Relaxed structures: Fm-3m TaC(100) on F-43m BeSe(110)

11 cells of TaC(100) on 6 of BeSe(110), with [013] along [1-10]; the film is strained by +4.7% and −1.3% in the plane and −0.3% along its normal. The learned potential PET-MAD placed the film on the substrate, for up to three pairs of terminations. DFT then relaxed up to 6 Å on each side of the interface, with the rest of the substrate held and the rest of the film rigid, and the same atoms of each slab alone.

The interface (60 Be, 66 C, 60 Se and 66 Ta atoms), relaxed in r2SCAN+rVV10:
252
Lattice="-7.291 0 0 -3.6455 -15.4665 0 0 0 44.8" pbc="T T F"
Se -7.289 -14.259 7.286
Se -3.643 -14.259 7.286
Se -7.289 -9.103 7.286
Se -3.643 -9.103 7.286
Se -7.289 -3.948 7.286
Se -3.643 -3.948 7.286
Be -9.112 -13.257 7.834
Be -5.466 -13.257 7.834
Be -9.112 -8.102 7.834
Be -5.466 -8.102 7.834
Be -5.466 -2.946 7.834
Be -1.821 -2.946 7.834
Be -7.288 -15.455 9.164
Be -3.643 -15.455 9.164
Se -9.112 -11.595 9.226
Se -5.467 -11.595 9.226
Be -7.288 -10.3 9.164
Be -3.643 -10.3 9.164
Se -5.467 -6.44 9.226
Se -1.821 -6.44 9.226
Be -7.288 -5.144 9.164
Be -3.643 -5.144 9.164
Se -5.467 -1.284 9.226
Se -1.821 -1.284 9.226
Se -7.29 -14.186 11.033
Se -3.645 -14.186 11.033
Se -7.29 -9.031 11.033
Se -3.645 -9.031 11.033
Se -7.29 -3.875 11.033
Se -3.645 -3.875 11.033
Be -9.112 -12.893 11.055
Be -5.467 -12.893 11.055
Be -9.112 -7.738 11.055
Be -5.467 -7.738 11.055
Be -5.467 -2.582 11.055
Be -1.821 -2.582 11.055
Se -9.114 -11.6 12.855
Se -5.468 -11.6 12.855
Be -7.291 -10.311 12.855
Be -3.646 -10.311 12.855
Se -5.468 -6.444 12.855
Se -1.823 -6.444 12.855
Be -7.291 -5.155 12.855
Be -3.646 -5.155 12.855
Se -5.468 -1.289 12.855
Se -1.823 -1.289 12.855
Be -3.646 0 12.855
Be 0 0 12.855
Se -7.291 -14.178 14.678
Se -3.646 -14.178 14.678
Be -9.114 -12.889 14.678
Be -5.468 -12.889 14.678
Se -7.291 -9.022 14.678
Se -3.646 -9.022 14.678
Be -5.468 -7.733 14.678
Be -1.823 -7.733 14.678
Se -7.291 -3.867 14.678
Se -3.646 -3.867 14.678
Be -5.468 -2.578 14.678
Be -1.823 -2.578 14.678
Se -9.114 -11.6 16.5
Se -5.468 -11.6 16.5
Be -7.291 -10.311 16.5
Be -3.646 -10.311 16.5
Se -5.468 -6.444 16.5
Se -1.823 -6.444 16.5
Be -7.291 -5.155 16.5
Be -3.646 -5.155 16.5
Se -5.468 -1.289 16.5
Se -1.823 -1.289 16.5
Be -3.646 0 16.5
Be 0 0 16.5
Se -7.291 -14.178 18.323
Se -3.646 -14.178 18.323
Be -9.114 -12.889 18.323
Be -5.468 -12.889 18.323
Se -7.291 -9.022 18.323
Se -3.646 -9.022 18.323
Be -5.468 -7.733 18.323
Be -1.823 -7.733 18.323
Se -7.291 -3.867 18.323
Se -3.646 -3.867 18.323
Be -5.468 -2.578 18.323
Be -1.823 -2.578 18.323
Se -5.447 -11.624 20.14
Be -7.272 -10.347 20.109
Se -1.833 -6.45 20.11
Se -5.474 -6.422 20.107
Be -7.32 -5.164 20.103
Be -3.652 -5.17 20.088
Se -5.463 -1.278 20.143
Be -10.923 -15.456 20.157
Be -7.289 -15.389 20.244
Se -9.107 -11.603 20.155
Be -3.644 -10.305 20.194
Se -1.841 -1.261 20.157
Se -7.241 -8.986 21.881
Be -5.433 -7.761 21.878
Be -1.886 -7.809 21.871
Se -3.71 -3.868 21.918
Se -7.41 -3.84 21.924
Be -5.527 -2.617 21.906
Se -3.552 -14.159 22.009
Be -8.976 -12.872 21.999
Be -5.4 -12.915 21.979
Se -3.649 -9.044 22.036
Be -1.925 -2.548 21.972
Se -7.245 -14.169 22.136
Be -7.509 -5.451 23.329
Be -3.82 -5.492 23.304
Be -6.973 -10.477 23.413
Be -0.068 -0.24 23.522
Se -2.021 -6.608 23.72
Se -5.691 -6.473 23.711
Se -5.147 -11.602 23.756
Se -8.821 -11.422 23.767
Se -5.59 -1.503 23.781
Se -1.941 -1.243 23.783
Be -3.363 -10.311 24.36
Be -3.913 -0.305 24.481
C -3.321 -9.98 26.182
C -4.23 -0.105 26.266
C -4.914 -14.188 26.387
C -7.546 -8.544 26.375
C -5.905 -4.342 26.415
C -9.262 -12.822 26.476
Ta -4.22 -12.112 26.541
C -6.315 -11.39 26.48
Ta -8.409 -10.751 26.503
Ta -2.373 -7.778 26.503
C -4.548 -7.151 26.478
C -1.579 -5.725 26.499
C -2.918 -2.978 26.452
Ta -5.16 -2.26 26.517
C -7.244 -1.55 26.49
Ta -2.005 -0.897 26.533
Ta -10.081 -14.829 26.589
Ta -7.047 -13.499 26.583
Ta -5.466 -9.239 26.581
Ta -6.662 -6.432 26.569
Ta -3.751 -5.018 26.615
Ta -8.069 -3.693 26.617
C -10.056 -14.872 28.641
C -7.092 -13.508 28.642
C -4.113 -12.069 28.642
C -8.413 -10.679 28.639
Ta -3.231 -9.927 28.623
C -5.43 -9.267 28.634
C -2.43 -7.864 28.63
Ta -4.938 -14.231 28.688
Ta -9.246 -12.74 28.683
Ta -6.28 -11.379 28.698
Ta -7.623 -8.614 28.668
Ta -4.554 -7.168 28.692
C -6.725 -6.458 28.66
Ta -1.603 -5.804 28.709
C -3.743 -5.037 28.667
Ta -5.877 -4.301 28.702
C -8.07 -3.667 28.665
Ta -2.961 -2.897 28.692
C -5.088 -2.227 28.652
Ta -7.214 -1.535 28.708
C -2.091 -0.844 28.661
Ta -4.252 -0.162 28.651
Ta -4.108 -12.098 30.846
Ta -5.424 -9.266 30.836
Ta -2.423 -7.856 30.85
Ta -10.06 -14.89 30.852
C -4.923 -14.188 30.892
Ta -7.07 -13.469 30.853
C -9.238 -12.789 30.888
C -6.251 -11.371 30.897
Ta -8.415 -10.686 30.85
C -3.269 -9.975 30.855
C -7.568 -8.563 30.881
C -4.586 -7.168 30.894
Ta -6.733 -6.445 30.852
C -1.6 -5.748 30.905
Ta -3.766 -5.066 30.866
C -5.915 -4.352 30.901
Ta -8.064 -3.64 30.865
C -2.926 -2.94 30.892
Ta -5.086 -2.256 30.857
C -7.242 -1.534 30.902
Ta -2.107 -0.813 30.853
C -4.262 -0.132 30.869
C -10.058 -14.893 33.09
Ta -4.921 -14.19 33.09
C -7.075 -13.486 33.09
Ta -9.23 -12.783 33.09
C -4.093 -12.08 33.09
Ta -6.247 -11.377 33.09
C -8.401 -10.674 33.09
Ta -3.264 -9.971 33.09
C -5.418 -9.268 33.09
Ta -7.573 -8.565 33.09
C -2.436 -7.862 33.09
Ta -4.59 -7.159 33.09
C -6.744 -6.456 33.09
Ta -1.607 -5.753 33.09
C -3.762 -5.05 33.09
Ta -5.916 -4.347 33.09
C -8.07 -3.644 33.09
Ta -2.933 -2.941 33.09
C -5.087 -2.238 33.09
Ta -7.241 -1.535 33.09
C -2.104 -0.832 33.09
Ta -4.259 -0.129 33.09
Ta -10.058 -14.894 35.254
C -4.922 -14.19 35.328
Ta -7.076 -13.487 35.254
C -9.23 -12.784 35.328
Ta -4.093 -12.081 35.254
C -6.247 -11.378 35.328
Ta -8.401 -10.675 35.254
C -3.265 -9.972 35.328
Ta -5.418 -9.269 35.254
C -7.573 -8.566 35.328
Ta -2.436 -7.863 35.254
C -4.59 -7.16 35.328
Ta -6.744 -6.457 35.254
C -1.608 -5.754 35.328
Ta -3.762 -5.051 35.254
C -5.916 -4.348 35.328
Ta -8.07 -3.645 35.254
C -2.933 -2.942 35.328
Ta -5.087 -2.239 35.254
C -7.242 -1.536 35.328
Ta -2.105 -0.833 35.254
C -4.259 -0.13 35.328
Ta -4.92 -14.187 37.376
Ta -9.228 -12.781 37.376
Ta -6.245 -11.375 37.376
Ta -3.262 -9.969 37.376
Ta -7.571 -8.563 37.376
Ta -4.588 -7.157 37.376
Ta -1.605 -5.75 37.376
Ta -5.914 -4.345 37.376
Ta -2.931 -2.938 37.376
Ta -7.239 -1.532 37.376
Ta -4.257 -0.126 37.376
C -10.057 -14.892 37.584
C -7.074 -13.486 37.584
C -4.091 -12.08 37.584
C -8.4 -10.674 37.584
C -5.417 -9.268 37.584
C -2.434 -7.862 37.584
C -6.743 -6.456 37.584
C -3.76 -5.05 37.584
C -8.068 -3.644 37.584
C -5.086 -2.238 37.584
C -2.103 -0.832 37.584

The strained slab of Fm-3m TaC(100) alone (66 C and 66 Ta atoms), relaxed in r2SCAN+rVV10:
132
Lattice="-7.291 0 0 -3.6455 -15.4665 0 0 0 25.6" pbc="T T F"
C -4.925 -14.157 7.21
C -9.233 -12.751 7.21
C -6.25 -11.345 7.21
C -3.268 -9.939 7.21
C -7.576 -8.533 7.21
C -4.593 -7.127 7.21
C -1.611 -5.721 7.21
C -5.919 -4.315 7.21
C -2.936 -2.909 7.21
C -7.245 -1.503 7.21
C -4.262 -0.097 7.21
Ta -10.062 -14.86 7.393
Ta -7.079 -13.454 7.393
Ta -4.096 -12.048 7.393
Ta -8.404 -10.642 7.393
Ta -5.422 -9.236 7.393
Ta -2.439 -7.83 7.393
Ta -6.747 -6.424 7.393
Ta -3.765 -5.018 7.393
Ta -8.073 -3.612 7.393
Ta -5.09 -2.206 7.393
Ta -2.108 -0.8 7.393
C -10.062 -14.86 9.451
Ta -4.925 -14.157 9.512
C -7.079 -13.454 9.451
Ta -9.233 -12.751 9.512
C -4.096 -12.048 9.451
Ta -6.25 -11.345 9.512
C -8.405 -10.642 9.451
Ta -3.268 -9.939 9.512
C -5.422 -9.236 9.451
Ta -7.576 -8.533 9.512
C -2.439 -7.83 9.451
Ta -4.593 -7.127 9.512
C -6.747 -6.424 9.451
Ta -1.611 -5.721 9.512
C -3.765 -5.018 9.451
Ta -5.919 -4.315 9.512
C -8.073 -3.612 9.451
Ta -2.936 -2.909 9.512
C -5.091 -2.206 9.451
Ta -7.245 -1.503 9.512
C -2.108 -0.8 9.451
Ta -4.262 -0.097 9.512
Ta -10.062 -14.859 11.664
C -4.925 -14.156 11.707
Ta -7.079 -13.453 11.664
C -9.233 -12.75 11.707
Ta -4.097 -12.047 11.664
C -6.251 -11.344 11.707
Ta -8.405 -10.641 11.664
C -3.268 -9.938 11.707
Ta -5.422 -9.235 11.664
C -7.577 -8.532 11.707
Ta -2.44 -7.829 11.664
C -4.594 -7.126 11.707
Ta -6.748 -6.423 11.664
C -1.611 -5.72 11.707
Ta -3.765 -5.017 11.664
C -5.919 -4.314 11.707
Ta -8.074 -3.611 11.664
C -2.937 -2.908 11.707
Ta -5.091 -2.205 11.664
C -7.245 -1.502 11.707
Ta -2.108 -0.799 11.664
C -4.262 -0.096 11.707
C -10.061 -14.86 13.903
Ta -4.925 -14.157 13.903
C -7.079 -13.454 13.903
Ta -9.233 -12.751 13.903
C -4.096 -12.048 13.903
Ta -6.25 -11.345 13.903
C -8.404 -10.642 13.903
Ta -3.268 -9.939 13.903
C -5.422 -9.236 13.903
Ta -7.576 -8.533 13.903
C -2.439 -7.83 13.903
Ta -4.593 -7.127 13.903
C -6.747 -6.424 13.903
Ta -1.611 -5.721 13.903
C -3.765 -5.018 13.903
Ta -5.919 -4.315 13.903
C -8.073 -3.612 13.903
Ta -2.936 -2.909 13.903
C -5.09 -2.206 13.903
Ta -7.244 -1.503 13.903
C -2.108 -0.8 13.903
Ta -4.262 -0.097 13.903
Ta -10.061 -14.861 16.067
C -4.925 -14.158 16.14
Ta -7.079 -13.455 16.067
C -9.233 -12.751 16.14
Ta -4.096 -12.049 16.067
C -6.25 -11.345 16.14
Ta -8.404 -10.643 16.067
C -3.268 -9.94 16.14
Ta -5.422 -9.237 16.067
C -7.576 -8.533 16.14
Ta -2.439 -7.831 16.067
C -4.593 -7.127 16.14
Ta -6.747 -6.425 16.067
C -1.611 -5.721 16.14
Ta -3.765 -5.019 16.067
C -5.919 -4.315 16.14
Ta -8.073 -3.613 16.067
C -2.936 -2.909 16.14
Ta -5.09 -2.207 16.067
C -7.245 -1.503 16.14
Ta -2.108 -0.801 16.067
C -4.262 -0.097 16.14
Ta -4.923 -14.154 18.189
Ta -9.231 -12.748 18.189
Ta -6.248 -11.342 18.189
Ta -3.266 -9.936 18.189
Ta -7.574 -8.53 18.189
Ta -4.591 -7.124 18.189
Ta -1.609 -5.718 18.189
Ta -5.917 -4.312 18.189
Ta -2.934 -2.906 18.189
Ta -7.243 -1.5 18.189
Ta -4.26 -0.094 18.189
C -10.06 -14.86 18.397
C -7.077 -13.454 18.397
C -4.095 -12.048 18.397
C -8.403 -10.642 18.397
C -5.42 -9.236 18.397
C -2.438 -7.83 18.397
C -6.746 -6.424 18.397
C -3.763 -5.018 18.397
C -8.072 -3.611 18.397
C -5.089 -2.205 18.397
C -2.106 -0.799 18.397
